Relaxed surfaces of Ni3Sc (P-4m2)

Miller indices refer to the conventional cell with roughly a = 4.8 Å, c = 6.7 Å. A slab's termination, or an adsorbate's site, needn't be the most stable one. Unless it was free, the lattice is the bulk crystal's, which may come from another functional.

A (001) slab (36 Ni and 12 Sc atoms, net moment 7.5 μB), relaxed in r2SCAN:
48
Lattice="6.7174 0 0 0 6.7174 0 0 0 28.4773" pbc="T T F"
Ni 0 0 8.052
Ni 4.326 0.677 8.355
Ni 6.04 2.391 8.355
Ni 0.677 4.326 8.355
Ni 2.391 6.04 8.355
Sc 1.8 1.8 8.88
Sc 4.918 4.918 8.88
Ni 4.218 2.499 9.935
Ni 2.499 4.218 9.935
Ni 5.873 0.845 10.101
Ni 0.845 5.873 10.101
Sc 3.359 0 10.814
Sc 0 3.359 10.814
Ni 2.53 2.53 11.634
Ni 4.187 4.187 11.634
Ni 0.84 0.84 11.747
Ni 5.877 5.877 11.747
Sc 5.052 1.665 12.767
Sc 1.665 5.052 12.767
Ni 2.55 0.886 13.364
Ni 0.886 2.55 13.364
Ni 5.832 4.168 13.364
Ni 4.168 5.832 13.364
Ni 3.359 3.359 14.187
Ni 0 0 14.29
Ni 4.244 0.809 15.114
Ni 5.909 2.473 15.114
Ni 0.809 4.244 15.114
Ni 2.473 5.909 15.114
Sc 1.693 1.693 15.71
Sc 5.024 5.024 15.71
Ni 4.199 2.519 16.73
Ni 2.519 4.199 16.73
Ni 5.889 0.829 16.843
Ni 0.829 5.889 16.843
Sc 3.359 0 17.663
Sc 0 3.359 17.663
Ni 2.514 2.514 18.376
Ni 4.203 4.203 18.376
Ni 0.86 0.86 18.543
Ni 5.858 5.858 18.543
Sc 5.159 1.559 19.597
Sc 1.559 5.159 19.597
Ni 2.682 0.967 20.122
Ni 0.967 2.682 20.122
Ni 5.75 4.036 20.122
Ni 4.036 5.75 20.122
Ni 3.359 3.359 20.425

A (001) slab (18 Ni and 6 Sc atoms, net moment 4.2 μB), relaxed in r2SCAN with the first 9 atoms held:
24
Lattice="4.7499 0 0 0 4.7499 0 0 0 27.4338" pbc="T T F"
Ni 0 0 11.702
Ni 2.375 1.177 12.57
Ni 2.375 3.573 12.57
Sc 0 2.375 13.195
Ni 1.178 0 14.239
Ni 3.572 0 14.239
Sc 2.375 2.375 15.096
Ni 0 1.178 15.954
Ni 0 3.572 15.954
Ni 1.214 0 7.613
Ni 3.536 0 7.613
Sc 2.375 2.375 8.195
Ni 0 1.172 9.215
Ni 0 3.578 9.215
Sc 2.375 0 10.183
Ni 1.184 2.375 10.829
Ni 3.566 2.375 10.829
Sc 2.375 0 16.991
Ni 1.173 2.375 17.652
Ni 3.577 2.375 17.652
Ni 0 0 18.424
Ni 2.375 1.132 19.318
Ni 2.375 3.618 19.318
Sc 0 2.375 19.9

A (100) slab (27 Ni and 9 Sc atoms, net moment 6 μB), relaxed in r2SCAN with the first 12 atoms held:
36
Lattice="4.7499 0 0 0 6.7886 0 0 0 27.9726" pbc="T T F"
Ni 0 0 12.2
Sc 2.375 1.493 12.2
Ni 1.178 4.252 12.2
Ni 3.572 4.252 12.2
Ni 0 2.537 13.378
Ni 2.375 5.921 13.377
Ni 1.177 0.868 14.575
Ni 3.573 0.868 14.575
Sc 2.375 3.394 14.575
Sc 0 5.295 14.575
Ni 0 2.537 15.772
Ni 2.375 5.921 15.773
Sc 2.375 1.466 7.462
Ni 1.174 4.286 7.606
Ni 3.576 4.286 7.606
Ni 0 6.601 7.89
Ni 0 2.467 8.488
Ni 2.375 5.977 8.569
Ni 1.18 0.88 9.81
Ni 3.57 0.88 9.81
Sc 2.375 3.362 9.81
Sc 0 5.238 9.959
Ni 0 2.543 10.996
Ni 2.375 5.928 11.011
Ni 0 0.018 16.889
Sc 2.375 1.506 16.95
Ni 1.187 4.244 16.955
Ni 3.563 4.244 16.955
Ni 0 2.525 18.13
Ni 2.375 5.949 18.128
Sc 0 5.29 19.204
Ni 1.189 0.881 19.331
Ni 3.561 0.881 19.331
Sc 2.375 3.326 19.431
Ni 0 2.784 20.409
Ni 2.375 5.778 20.416

A (102) slab (36 Ni and 12 Sc atoms, net moment 8.3 μB), relaxed in r2SCAN with the first 18 atoms held:
48
Lattice="4.7499 0 0 0 11.6762 0 0 0 25.2406" pbc="T T F"
Ni 2.375 2.485 10.865
Ni 0 3.947 10.886
Ni 0 8.328 10.874
Sc 0 1.146 11.052
Ni 1.178 10.284 11.584
Ni 3.572 10.284 11.584
Sc 2.375 4.815 12.101
Ni 2.375 0.536 12.258
Ni 0 6.38 12.265
Sc 2.375 7.853 12.267
Ni 1.177 2.519 12.973
Ni 3.573 2.519 12.973
Ni 0 0.082 13.648
Ni 0 4.463 13.635
Ni 2.375 10.296 13.627
Sc 0 8.958 13.814
Ni 1.178 6.419 14.346
Ni 3.572 6.419 14.346
Ni 1.191 9.906 7.553
Ni 3.559 9.906 7.553
Ni 2.375 6.6 8.135
Ni 0 0.445 8.157
Sc 0 4.93 8.33
Ni 0 7.856 8.442
Ni 1.146 2.446 8.892
Ni 3.604 2.446 8.892
Sc 2.375 0.084 9.232
Ni 2.375 4.418 9.428
Sc 2.375 8.731 9.471
Ni 0 10.261 9.528
Ni 1.176 6.359 10.191
Ni 3.574 6.359 10.191
Sc 2.375 0.932 14.862
Ni 0 2.449 15.013
Sc 2.375 3.994 15.042
Ni 2.375 8.346 15.009
Ni 1.194 10.314 15.774
Ni 3.556 10.314 15.774
Ni 0 7.973 16.23
Ni 2.375 6.438 16.41
Ni 0 0.541 16.506
Sc 0 5.26 16.614
Ni 1.213 2.504 17.006
Ni 3.537 2.504 17.006
Ni 2.375 4.454 17.589
Sc 2.375 8.593 17.575
Ni 0 10.099 17.738
Sc 2.375 0.145 17.794

A (101) slab (27 Ni and 9 Sc atoms, net moment 6.5 μB), relaxed in r2SCAN with the first 12 atoms held:
36
Lattice="4.7499 0 0 0 8.2854 0 0 0 25.2459" pbc="T T F"
Ni 0 6.965 11.342
Ni 1.178 0.761 11.36
Ni 3.572 0.761 11.36
Ni 2.375 2.803 11.352
Ni 1.177 4.912 11.366
Ni 3.573 4.912 11.366
Ni 0 2.839 12.814
Sc 2.375 6.982 12.814
Ni 2.375 1.453 13.281
Ni 0 5.593 13.303
Sc 2.375 4.063 13.67
Sc 0 0.254 13.904
Ni 0 1.431 7.522
Ni 1.171 7.563 7.548
Ni 3.579 7.563 7.548
Ni 1.15 3.538 7.588
Ni 3.6 3.538 7.588
Ni 2.375 5.559 7.568
Sc 2.375 1.413 8.659
Ni 0 5.557 8.778
Ni 0 0.03 9.418
Ni 2.375 4.214 9.428
Sc 2.375 6.836 9.811
Sc 0 2.928 10.009
Ni 2.375 0.092 15.229
Ni 1.183 6.324 15.237
Ni 3.567 6.324 15.237
Ni 1.187 2.196 15.297
Ni 3.563 2.196 15.297
Ni 0 4.262 15.339
Ni 0 0.229 16.541
Sc 2.375 4.264 16.708
Ni 0 2.781 17.236
Ni 2.375 7.002 17.152
Sc 2.375 1.189 17.565
Sc 0 6.202 17.669

A (110) slab (72 Ni and 24 Sc atoms, net moment 16.9 μB), relaxed in r2SCAN:
96
Lattice="6.7174 0 0 0 13.5773 0 0 0 28.3349" pbc="T T F"
Sc 4.804 5.483 7.694
Sc 1.913 8.094 7.694
Ni 4.312 2.645 8.326
Ni 0.818 5.863 8.332
Ni 5.9 7.714 8.332
Ni 2.405 10.932 8.326
Ni 5.728 0.802 8.398
Ni 2.565 4.414 8.411
Ni 4.152 9.163 8.411
Ni 0.989 12.776 8.398
Sc 0.116 3.276 8.956
Sc 6.602 10.302 8.956
Ni 3.359 0 9.316
Ni 3.359 6.789 9.343
Ni 0.846 0.883 9.944
Ni 2.574 2.527 9.889
Ni 4.143 11.05 9.889
Ni 5.871 12.694 9.944
Ni 4.227 4.239 10.011
Ni 5.867 5.93 9.987
Ni 0.851 7.647 9.987
Ni 2.49 9.338 10.011
Sc 5.082 1.556 10.821
Sc 1.656 5.262 10.838
Sc 5.061 8.315 10.838
Sc 1.636 12.021 10.821
Ni 2.514 0.871 11.599
Ni 0.866 2.571 11.606
Ni 5.851 11.006 11.606
Ni 4.203 12.706 11.599
Ni 5.918 4.267 11.655
Ni 4.226 5.925 11.687
Ni 2.492 7.652 11.687
Ni 0.799 9.31 11.655
Ni 0 0 12.481
Sc 3.369 3.399 12.505
Ni 0 6.789 12.504
Sc 3.349 10.178 12.505
Ni 4.207 0.873 13.305
Ni 5.911 2.54 13.297
Ni 0.853 4.246 13.339
Ni 5.864 9.331 13.339
Ni 0.806 11.037 13.297
Ni 2.51 12.705 13.305
Ni 2.516 5.922 13.364
Ni 4.202 7.655 13.364
Sc 1.687 1.493 14.14
Sc 5.03 12.084 14.14
Sc 5.046 5.295 14.195
Sc 1.672 8.282 14.195
Ni 5.874 0.867 14.971
Ni 4.212 2.542 14.996
Ni 2.553 4.249 15.037
Ni 0.848 5.916 15.03
Ni 5.869 7.661 15.03
Ni 4.165 9.329 15.037
Ni 2.505 11.035 14.996
Ni 0.843 12.711 14.971
Ni 3.359 0 15.831
Sc 0.01 3.39 15.83
Sc 6.707 10.188 15.83
Ni 3.359 6.789 15.854
Ni 0.867 0.863 16.648
Ni 5.85 12.714 16.648
Ni 2.559 2.521 16.68
Ni 4.225 4.218 16.729
Ni 5.873 5.918 16.736
Ni 0.845 7.66 16.736
Ni 2.492 9.36 16.729
Ni 4.158 11.056 16.68
Sc 5.015 1.527 17.497
Sc 1.723 5.233 17.514
Sc 4.995 8.344 17.514
Sc 1.703 12.05 17.497
Ni 2.508 0.858 18.348
Ni 0.868 2.549 18.324
Ni 5.849 11.028 18.324
Ni 4.209 12.719 18.348
Ni 5.933 4.261 18.446
Ni 4.205 5.906 18.391
Ni 2.513 7.672 18.391
Ni 0.785 9.316 18.446
Ni 0 0 18.992
Ni 0 6.789 19.019
Sc 3.474 3.513 19.379
Sc 3.243 10.064 19.379
Ni 5.924 2.375 19.923
Ni 2.369 5.987 19.937
Ni 4.348 7.59 19.937
Ni 0.794 11.203 19.923
Ni 4.176 0.925 20.003
Ni 0.954 4.144 20.009
Ni 5.764 9.433 20.009
Ni 2.541 12.652 20.003
Sc 1.446 1.305 20.641
Sc 5.272 12.272 20.641

A (211) slab (54 Ni and 18 Sc atoms, net moment 12.6 μB), relaxed in r2SCAN with the first 26 atoms held:
72
Lattice="8.2854 0 0 -2.8392 9.1186 0 0 0 27.0692" pbc="T T F"
Ni 0.036 2.463 11.505
Ni -1.403 7.014 11.51
Sc 2.585 5.879 12.203
Sc 4.339 1.12 12.324
Ni 6.948 0.788 12.527
Ni 2.078 3.093 12.522
Ni 6.213 3.099 12.52
Ni 5.531 5.366 12.516
Ni 0.651 7.648 12.502
Ni 4.802 7.643 12.506
Sc 1.42 0.389 12.77
Ni 0 4.949 12.77
Ni 4.159 3.692 13.537
Ni 2.759 8.26 13.532
Sc -0.138 2.557 14.23
Sc -1.224 6.916 14.352
Ni 2.808 2.044 14.543
Ni 2.078 4.321 14.534
Ni 6.213 4.325 14.53
Ni 0.651 8.895 14.547
Ni 4.802 8.89 14.55
Ni 1.386 6.584 14.554
Ni 5.562 1.626 14.798
Sc 4.143 6.186 14.798
Ni 1.436 0.37 15.565
Ni 0.036 4.938 15.559
Ni 0.045 0.088 7.652
Sc 2.47 3.175 8.207
Sc 1.55 7.975 8.399
Ni 2.046 0.55 8.516
Ni 6.302 0.671 8.533
Ni 5.765 3.009 8.541
Ni 0.407 5.029 8.505
Ni 4.843 5.1 8.543
Ni 4.154 7.471 8.504
Sc -1.485 7.001 8.616
Ni -0.012 2.417 8.953
Ni 4.173 1.345 9.389
Ni 2.713 5.75 9.355
Sc 8.159 0.02 10.238
Sc -1.242 4.49 10.39
Ni 0.67 6.446 10.412
Ni 2.085 1.847 10.478
Ni 6.204 1.852 10.509
Ni 1.395 4.111 10.471
Ni 4.763 6.399 10.485
Ni 0.021 8.714 10.483
Sc 4.135 3.716 10.708
Ni 2.711 8.255 10.778
Sc 2.587 8.358 16.229
Sc 4.304 3.565 16.278
Ni 3.495 1.023 16.558
Ni 7.629 0.977 16.61
Ni 6.949 3.265 16.607
Ni 2.11 5.549 16.562
Ni 6.227 5.579 16.598
Ni 5.509 7.839 16.586
Sc 1.402 2.858 16.842
Ni -0.041 7.377 16.865
Ni 5.607 1.627 17.698
Ni 4.174 6.175 17.679
Sc 1.632 0.204 18.317
Sc -0.066 5.1 18.32
Ni 5.467 4.091 18.425
Ni 2.038 6.844 18.443
Ni 2.811 4.5 18.547
Ni 1.389 9.008 18.467
Ni -0.605 2.255 18.606
Ni 3.533 2.259 18.58
Ni -2.039 6.856 18.565
Sc 4.047 8.636 18.877
Ni 1.416 2.836 19.4

A (103) slab (54 Ni and 18 Sc atoms, net moment 12.5 μB), relaxed in r2SCAN with the first 26 atoms held:
72
Lattice="4.7499 0 0 0 15.7843 0 0 0 27.1566" pbc="T T F"
Ni 0 7.235 11.536
Ni 2.375 15.105 11.535
Sc 2.375 3.562 12.13
Sc 0 11.629 12.498
Ni 2.375 12.98 12.548
Ni 1.177 1.149 12.587
Ni 3.573 1.149 12.587
Ni 0 5.074 12.565
Ni 1.178 9.037 12.577
Ni 3.572 9.037 12.577
Sc 2.375 6.524 12.825
Ni 0 14.416 12.825
Ni 0 2.947 13.579
Ni 2.375 10.817 13.578
Sc 2.375 15.058 14.173
Sc 0 7.341 14.541
Ni 0 0.786 14.608
Ni 1.178 4.748 14.62
Ni 3.572 4.748 14.62
Ni 2.375 8.692 14.591
Ni 1.177 12.645 14.63
Ni 3.573 12.645 14.63
Sc 2.375 2.235 14.868
Ni 0 10.128 14.868
Ni 2.375 6.529 15.621
Ni 0 14.443 15.622
Ni 0 0.044 7.71
Sc 2.375 12.14 8.153
Sc 0 4.395 8.424
Ni 2.375 5.995 8.52
Ni 0 13.701 8.48
Ni 1.152 1.873 8.591
Ni 3.598 1.873 8.591
Ni 1.203 9.568 8.555
Ni 3.547 9.568 8.555
Sc 2.375 15.226 8.656
Ni 0 7.264 9.071
Ni 2.375 3.688 9.441
Ni 0 11.472 9.395
Sc 2.375 7.868 10.16
Sc 0 0.138 10.464
Ni 2.375 1.533 10.526
Ni 1.176 5.438 10.522
Ni 3.574 5.438 10.522
Ni 0 9.39 10.548
Ni 1.19 13.292 10.475
Ni 3.56 13.292 10.475
Ni 0 2.998 10.776
Sc 2.375 10.79 10.776
Sc 2.375 10.748 16.213
Sc 0 3.127 16.475
Ni 2.375 4.394 16.621
Ni 0 12.225 16.626
Ni 1.186 0.481 16.672
Ni 3.564 0.481 16.672
Ni 1.188 8.332 16.723
Ni 3.562 8.332 16.723
Sc 2.375 13.75 16.913
Ni 0 5.852 16.976
Ni 2.375 2.258 17.794
Ni 0 10.086 17.758
Sc 2.375 6.436 18.27
Ni 0 1.622 18.494
Ni 1.142 4.075 18.607
Ni 3.608 4.075 18.607
Ni 1.212 11.933 18.596
Ni 3.538 11.933 18.596
Sc 0 14.624 18.614
Ni 2.375 0.121 18.705
Ni 0 7.835 18.664
Sc 2.375 9.538 18.999
Ni 2.375 13.734 19.513

A (201) slab (45 Ni and 15 Sc atoms, net moment 10.7 μB), relaxed in r2SCAN with the first 21 atoms held:
60
Lattice="4.7499 0 0 0 14.3842 0 0 0 25.7642" pbc="T T F"
Ni 2.375 3.631 11.009
Ni 2.375 10.817 11.029
Sc 2.375 0.851 11.306
Ni 1.178 8.853 11.589
Ni 3.572 8.853 11.589
Sc 0 2.646 11.933
Ni 0 6.845 12.135
Ni 0 14.031 12.152
Ni 0 11.247 12.427
Ni 1.177 4.874 12.713
Ni 3.573 4.874 12.713
Sc 2.375 12.657 12.92
Ni 2.375 2.84 13.271
Ni 2.375 10.039 13.251
Sc 2.375 7.259 13.547
Ni 1.178 0.876 13.831
Ni 3.572 0.876 13.831
Sc 0 9.053 14.175
Ni 0 6.054 14.394
Ni 0 13.253 14.376
Ni 0 3.271 14.668
Ni 0 1.042 7.741
Sc 0 4.11 7.75
Ni 0 8.577 7.808
Ni 1.185 6.467 8.3
Ni 3.565 6.467 8.3
Sc 2.375 0.03 8.373
Ni 0 13.025 8.361
Ni 2.375 11.614 8.74
Ni 2.375 4.486 8.801
Sc 2.375 8.817 8.921
Ni 1.183 2.449 9.346
Ni 3.567 2.449 9.346
Sc 0 10.574 9.752
Ni 0 0.468 9.936
Ni 0 7.643 9.918
Ni 0 4.857 10.265
Ni 1.198 12.846 10.469
Ni 3.552 12.846 10.469
Sc 2.375 6.273 10.694
Ni 1.182 11.277 14.968
Ni 3.568 11.277 14.968
Sc 2.375 4.683 15.116
Ni 2.375 2.078 15.493
Ni 2.375 9.248 15.506
Sc 2.375 13.66 15.784
Ni 1.169 7.297 16.121
Ni 3.581 7.297 16.121
Sc 0 1.092 16.403
Ni 0 5.273 16.597
Ni 0 9.585 16.684
Ni 0 12.343 16.691
Ni 1.199 3.371 17.121
Ni 3.551 3.371 17.121
Sc 2.375 11.12 17.436
Ni 2.375 1.313 17.686
Ni 2.375 8.597 17.679
Sc 2.375 5.768 17.887
Ni 1.19 13.694 18.119
Ni 3.56 13.694 18.119

A (210) slab (45 Ni and 15 Sc atoms, net moment 11.5 μB), relaxed in r2SCAN with the first 24 atoms held:
60
Lattice="6.7886 0 0 0 10.6212 0 0 0 25.0039" pbc="T T F"
Sc 1.493 0 10.646
Ni 2.537 2.651 10.637
Sc 3.394 5.311 10.646
Ni 2.537 7.97 10.654
Ni 0.868 4.239 11.181
Ni 4.252 9.551 11.181
Ni 5.921 0.526 11.698
Sc 5.295 3.186 11.708
Ni 5.921 5.846 11.717
Ni 0 8.497 11.708
Ni 0.868 2.133 12.234
Ni 4.252 7.443 12.235
Sc 3.394 1.062 12.77
Ni 2.537 3.722 12.778
Sc 1.493 6.373 12.77
Ni 2.537 9.024 12.761
Ni 4.252 5.302 13.305
Ni 0.868 10.612 13.305
Ni 5.921 1.598 13.841
Ni 0 4.248 13.832
Ni 5.921 6.899 13.823
Sc 5.295 9.559 13.832
Ni 4.252 3.195 14.359
Ni 0.868 8.506 14.358
Ni 6.022 3.878 7.548
Ni 5.809 8.899 7.57
Sc 5.274 1.29 7.717
Ni 0.016 6.328 7.91
Ni 0.796 0.039 8.097
Ni 4.391 5.523 8.074
Sc 3.309 9.461 8.427
Sc 1.606 4.073 8.467
Ni 2.529 6.776 8.535
Ni 2.522 1.464 8.558
Ni 4.221 3.252 9.023
Ni 0.878 8.47 8.979
Ni 0.052 2.176 9.592
Ni 5.957 4.755 9.618
Ni 5.885 10.098 9.567
Sc 5.275 7.484 9.711
Ni 4.24 1.089 10.117
Ni 0.894 6.381 10.14
Sc 1.508 2.145 14.846
Ni 2.545 4.754 14.881
Sc 3.388 7.428 14.914
Ni 2.574 10.082 14.862
Ni 4.274 1.059 15.483
Ni 0.902 6.373 15.483
Ni 6.748 0.057 15.817
Sc 5.341 5.303 15.91
Ni 5.9 2.725 15.953
Ni 5.925 8.049 15.967
Ni 0.96 4.162 16.479
Ni 4.229 9.571 16.46
Ni 2.392 0.52 16.853
Ni 2.702 5.749 16.945
Sc 1.437 8.647 16.941
Sc 3.421 3.042 17.051
Ni 0.783 2.003 17.339
Ni 4.148 7.426 17.346

A (113) slab (54 Ni and 18 Sc atoms, net moment 13.1 μB), relaxed in r2SCAN with the first 26 atoms held:
72
Lattice="6.7174 0 0 3.3587 12.1497 0 0 0 26.1513" pbc="T T F"
Ni 0.847 1.225 11.195
Ni 2.526 7.305 11.203
Sc 6.717 8.475 11.449
Ni 4.206 3.576 11.704
Ni 9.243 9.645 11.695
Ni 7.55 5.901 12.149
Sc 5.038 10.93 12.087
Ni 9.229 11.97 12.141
Ni 3.359 1.008 12.387
Ni 5.87 2.195 12.634
Ni 4.192 8.264 12.626
Sc 1.679 3.235 12.688
Ni 5.884 4.52 13.08
Ni 7.564 10.589 13.071
Sc 3.359 5.69 13.326
Ni 0.847 0.79 13.58
Ni 5.884 6.86 13.572
Ni 4.192 3.116 14.026
Sc 8.397 8.145 13.964
Ni 5.87 9.185 14.018
Ni 3.359 10.372 14.264
Ni 7.55 5.478 14.502
Ni 5.87 11.559 14.511
Sc 5.038 0.449 14.564
Ni 4.206 7.804 14.948
Ni 2.526 1.734 14.957
Ni 5.783 0.873 7.648
Sc 3.197 1.665 7.812
Ni 4.052 9.005 8.047
Ni 5.841 3.12 8.124
Sc 1.567 4.432 8.4
Ni 5.762 5.443 8.495
Ni 7.69 11.497 8.506
Ni 0.829 1.803 8.878
Sc 8.39 8.75 8.923
Ni 3.479 6.611 9.018
Ni 5.79 7.719 8.969
Ni 4.061 4.055 9.184
Ni 5.938 10.064 9.333
Sc 3.524 11.284 9.384
Ni 2.56 0.275 9.841
Ni 7.564 6.39 9.771
Sc 5.061 1.566 10.214
Ni 2.523 2.613 10.251
Ni 4.192 8.732 10.308
Ni 6.773 3.793 10.563
Ni 2.5 4.986 10.757
Ni 7.568 11.027 10.759
Sc 5.092 5.954 10.898
Sc 6.734 2.893 15.212
Ni 2.522 4.056 15.427
Ni 7.546 10.146 15.459
Sc 5.111 5.383 15.727
Ni 0.826 0.32 15.899
Ni 2.53 6.39 15.875
Ni 6.71 7.595 16.197
Ni 4.203 2.657 16.341
Ni 2.481 8.758 16.407
Sc 4.936 9.825 16.507
Ni 7.639 5.003 16.89
Ni 9.191 11.108 16.851
Sc 3.464 0.134 17.236
Ni 5.931 1.332 17.319
Ni 4.255 7.277 17.276
Ni 3.485 4.784 17.642
Sc 1.674 2.643 17.735
Ni 5.803 3.729 17.681
Ni 7.362 9.597 17.665
Ni 5.921 6.03 18.089
Ni 4.385 12.076 18.129
Sc 8.492 7.033 18.194
Ni 4.055 2.427 18.592
